Relaxed point defects in CoNiSi2 (P21)

Each is one defect in a periodic cell, named by the atoms that it adds and removes. Nearby atoms may have rearranged, and its site needn't be the most stable one. Unless it was free, the lattice is the bulk crystal's, which may come from another functional.

As in place of one Co atom (AsCo17Ni18Si36), relaxed in r2SCAN:
72
Lattice="0.0071 -8.8316 -4.4111 -4.4335 0 8.8216 -8.8385 4.4158 -0.0012" pbc="T T T"
Co -5.09 -5.948 -3.955
Si -8.181 -2.945 -2.778
Si -3.754 -7.308 -2.666
Ni -7.281 -5.131 -2.656
Ni -2.863 -5.08 -2.626
Ni -1.569 -7.284 -1.819
Si -5.123 -5.089 -1.759
Si -0.654 -5.133 -1.778
Ni -6.003 -2.856 -1.768
Ni -1.549 -2.881 -1.77
Co -3.689 -3.777 -0.472
Co -8.187 0.685 -0.48
Co -3.747 0.676 -0.495
Si -7.354 -6.073 -0.438
Si -2.907 -5.971 -0.42
Si -2.883 -1.524 -0.418
Si -7.165 -1.283 -0.425
As -8.03 -3.525 -0.244
Co -5.126 -5.965 0.447
Si -10.505 -3.764 0.385
Si -1.498 -3.757 0.407
Co -9.473 -1.633 0.446
Si -5.908 0.716 0.414
Si -1.537 0.671 0.365
Si -5.711 -3.735 0.515
Co -0.675 -1.555 0.458
Co -5.035 -1.527 0.46
Si -3.787 -7.311 1.743
Ni -7.305 -5.036 1.73
Ni -2.865 -5.074 1.753
Si -3.705 -2.872 1.785
Ni -2.849 -0.653 1.764
Ni -7.266 -0.629 1.796
Si -8.184 1.502 1.76
Si -8.2 -2.763 2.063
Ni -6.008 -7.267 2.618
Si -9.522 -5.082 2.62
Si -5.098 -5.112 2.644
Ni -10.445 -2.87 2.627
Si -9.542 -0.675 2.639
Si -5.079 -0.689 2.635
Ni -10.399 1.549 2.642
Ni -5.965 1.522 2.616
Si -9.482 3.748 2.645
Ni -5.948 -2.86 2.675
Co -12.616 -3.765 3.884
Co -3.756 -3.777 3.947
Co -3.8 0.653 3.936
Si -7.339 -5.94 3.998
Co -8.187 -3.785 4.024
Si -2.941 -1.55 4
Si -11.757 -1.537 3.978
Si -7.312 -1.531 4.045
Co -8.199 0.619 3.958
Co -5.113 -5.967 4.842
Si -5.942 -3.754 4.835
Si -10.395 -3.744 4.821
Si -10.375 0.658 4.82
Si -5.96 0.67 4.81
Co -9.517 -1.568 4.861
Co -5.112 -1.559 4.878
Co -9.556 2.872 4.852
Si -8.186 -2.891 6.203
Ni -11.713 -0.683 6.159
Ni -7.283 -0.648 6.187
Si -12.604 1.51 6.161
Si -8.201 1.537 6.164
Ni -11.74 3.729 6.19
Si -9.492 -0.682 7.02
Si -5.114 -0.702 7.045
Ni -10.415 1.556 7.04
Si -11.762 2.881 8.396

As in place of one Ni atom (AsCo18Ni17Si36), relaxed in r2SCAN:
72
Lattice="0.0071 -8.8316 -4.4111 -4.4335 0 8.8216 -8.8385 4.4158 -0.0012" pbc="T T T"
Si -1.506 -8.151 -4.014
Co -5.092 -5.958 -3.955
Si -3.76 -7.312 -2.656
Ni -2.923 -5.057 -2.668
Si -8.252 -3.1 -2.651
Ni -7.252 -5.131 -2.648
Ni -1.585 -7.304 -1.773
Si -5.1 -5.097 -1.765
Ni -5.982 -2.847 -1.769
Ni -1.562 -2.821 -1.773
Si -0.936 -5.065 -1.644
Co -8.155 -3.793 -0.453
Co -3.743 -3.758 -0.472
Co -8.176 0.634 -0.515
Co -3.704 0.675 -0.46
Si -7.307 -5.963 -0.4
Si -2.936 -5.967 -0.403
Si -2.894 -1.522 -0.413
Si -7.314 -1.637 -0.237
Si -5.908 -3.751 0.408
Si -10.34 -3.743 0.4
Si -1.518 -3.702 0.427
Co -5.085 -1.543 0.434
Si -5.927 0.667 0.368
Co -5.088 -5.965 0.47
Co -9.52 -1.553 0.486
Co -0.655 -1.543 0.46
Ni -2.864 -5.043 1.739
Si -3.742 -7.29 1.767
Ni -7.247 -5.063 1.78
Si -8.172 -2.907 1.798
Si -3.756 -2.873 1.761
Ni -2.855 -0.655 1.756
Ni -7.263 -0.635 1.792
Si -8.172 1.51 1.755
Si -9.479 -5.09 2.638
Ni -10.373 -2.884 2.615
Ni -5.969 -2.857 2.644
Si -9.5 -0.675 2.626
Si -5.075 -0.678 2.629
Ni -5.983 1.544 2.619
Ni -10.403 1.553 2.644
Ni -5.957 -7.25 2.655
Si -5.072 -5.078 2.655
Si -9.518 3.697 2.657
Co -12.58 -3.751 3.942
Si -11.712 -1.526 3.889
Co -8.156 0.658 3.942
Co -3.755 0.666 3.943
Si -7.311 -5.936 4.01
Co -8.155 -3.76 3.961
Co -3.736 -3.723 3.96
Si -7.312 -1.53 3.999
Si -2.902 -1.509 3.992
Si -10.365 -3.715 4.821
Si -5.924 -3.726 4.835
Co -9.495 -1.55 4.823
Co -5.101 -1.521 4.85
Si -10.335 0.663 4.83
Si -5.93 0.692 4.806
Co -5.02 -5.943 4.925
Co -9.503 2.861 4.872
Si -8.189 -2.865 6.177
Ni -7.238 -0.632 6.173
Si -8.136 1.545 6.175
Si -12.586 1.681 6.189
Ni -11.682 3.811 6.174
As -11.94 -0.726 6.305
Si -9.418 -0.662 7.01
Si -5.081 -0.653 7.048
Ni -10.351 1.584 7.051
Si -11.743 2.885 8.398

As in place of one Si atom (AsCo18Ni18Si35), relaxed in r2SCAN:
72
Lattice="0.0071 -8.8316 -4.4111 -4.4335 0 8.8216 -8.8385 4.4158 -0.0012" pbc="T T T"
Si -1.505 -8.15 -4.001
Co -5.083 -5.984 -3.952
Si -3.75 -7.307 -2.644
Ni -7.283 -5.087 -2.623
Ni -2.857 -5.059 -2.64
Si -8.205 -2.879 -2.605
Ni -1.576 -7.27 -1.764
Si -0.669 -5.095 -1.772
Ni -1.538 -2.851 -1.757
Si -5.072 -5.13 -1.731
Ni -5.971 -2.857 -1.743
Co -8.167 -3.765 -0.46
Co -3.747 -3.75 -0.467
Co -8.168 0.641 -0.465
Co -3.743 0.655 -0.464
Si -7.315 -5.95 -0.403
Si -2.9 -5.943 -0.402
Si -7.317 -1.533 -0.407
Si -2.896 -1.523 -0.402
Si -10.354 -3.741 0.402
Si -5.928 -3.735 0.411
Si -1.512 -3.74 0.408
Si -5.932 0.675 0.403
Co -5.082 -5.972 0.476
Co -0.67 -1.552 0.469
Co -9.501 -1.55 0.457
Co -5.082 -1.546 0.468
Si -3.755 -7.311 1.771
Ni -7.266 -5.067 1.762
Ni -2.862 -5.057 1.764
Si -8.166 -2.888 1.767
Si -3.753 -2.883 1.769
Ni -7.273 -0.651 1.766
Ni -2.858 -0.645 1.769
Si -8.175 1.516 1.768
Ni -5.985 -7.27 2.643
Si -9.48 -5.114 2.598
Si -5.092 -5.091 2.641
Ni -5.983 -2.853 2.642
Ni -10.409 -2.841 2.602
Si -9.506 -0.678 2.633
Si -5.089 -0.68 2.642
Ni -10.406 1.557 2.637
Ni -5.989 1.552 2.642
Si -9.516 3.736 2.64
Co -8.147 -3.761 3.943
Co -3.758 -3.743 3.945
Co -8.169 0.657 3.945
Co -3.753 0.656 3.946
Si -7.325 -5.948 4.007
Co -12.6 -3.754 3.956
Si -11.766 -1.488 3.981
Si -7.321 -1.521 4.004
Si -2.908 -1.524 4.005
As -10.353 -3.73 4.817
Si -5.933 -3.734 4.823
Si -10.359 0.684 4.816
Si -5.935 0.678 4.819
Co -5.093 -5.962 4.872
Co -9.502 -1.527 4.879
Co -5.092 -1.548 4.879
Co -9.51 2.858 4.858
Si -8.13 -2.858 6.204
Ni -11.703 -0.656 6.174
Ni -7.273 -0.639 6.186
Si -12.593 1.524 6.179
Si -8.174 1.526 6.178
Ni -11.696 3.763 6.187
Ni -10.405 1.56 7.047
Si -9.517 -0.678 7.057
Si -5.089 -0.673 7.055
Si -11.784 2.843 8.405
